Relaxed structures: Fm-3m SrF2(111) on R3m InSe(0001)

1 cell of SrF2(111) on 1 of InSe(0001), with [01-1] along [1-210]; the film is strained by −1.5% and −1.5% in the plane and +1.4% along its normal. The learned potential PET-MAD placed the film on the substrate, for up to three pairs of terminations. DFT then relaxed up to 6 Å on each side of the interface, with the rest of the substrate held and the rest of the film rigid, and the same atoms of each slab alone.

The interface (12 F, 6 In, 6 Se and 6 Sr atoms), relaxed in r2SCAN+rVV10:
30
Lattice="4.022 0 0 -2.011 3.4832 0 0 0 57.6" pbc="T T F"
Se 0.005 0.006 7.113
In 0.005 2.328 8.386
In 0 2.322 11.182
Se 0 0 12.452
Se 0 2.322 15.556
In 2.011 1.161 16.826
In 2.011 1.161 19.614
Se 0 2.322 20.885
Se 2.011 1.161 23.989
In -2.011 3.483 25.258
In 2.018 3.469 28.048
Se 2.018 1.147 29.292
F -1.983 3.44 31.899
Sr 2.039 1.117 32.758
F 0.028 2.277 33.622
F 2.04 1.114 35.251
Sr 0.029 2.275 36.121
F -1.982 3.436 36.975
F 0.03 2.275 38.633
Sr -1.981 3.436 39.494
F 2.041 1.114 40.356
F -1.981 3.436 42.014
Sr 2.041 1.114 42.875
F 0.03 2.275 43.737
F 2.041 1.114 45.394
Sr 0.029 2.274 46.258
F -1.982 3.438 47.125
F 0.032 2.278 48.751
Sr -1.98 3.437 49.621
F 2.041 1.118 50.473

The strained slab of Fm-3m SrF2(111) alone (12 F and 6 Sr atoms), relaxed in r2SCAN+rVV10:
18
Lattice="4.022 0 0 -2.011 3.4832 0 0 0 32" pbc="T T F"
F -1.977 3.432 6.71
Sr 2.043 1.109 7.563
F 0.033 2.269 8.435
F 2.043 1.111 10.059
Sr 0.031 2.27 10.928
F -1.98 3.431 11.793
F 0.031 2.27 13.45
Sr -1.98 3.431 14.312
F 2.042 1.109 15.174
F -1.98 3.431 16.831
Sr 2.042 1.109 17.693
F 0.031 2.27 18.554
F 2.042 1.109 20.212
Sr 0.031 2.269 21.076
F -1.98 3.433 21.943
F 0.033 2.273 23.569
Sr -1.978 3.432 24.439
F 2.043 1.113 25.29
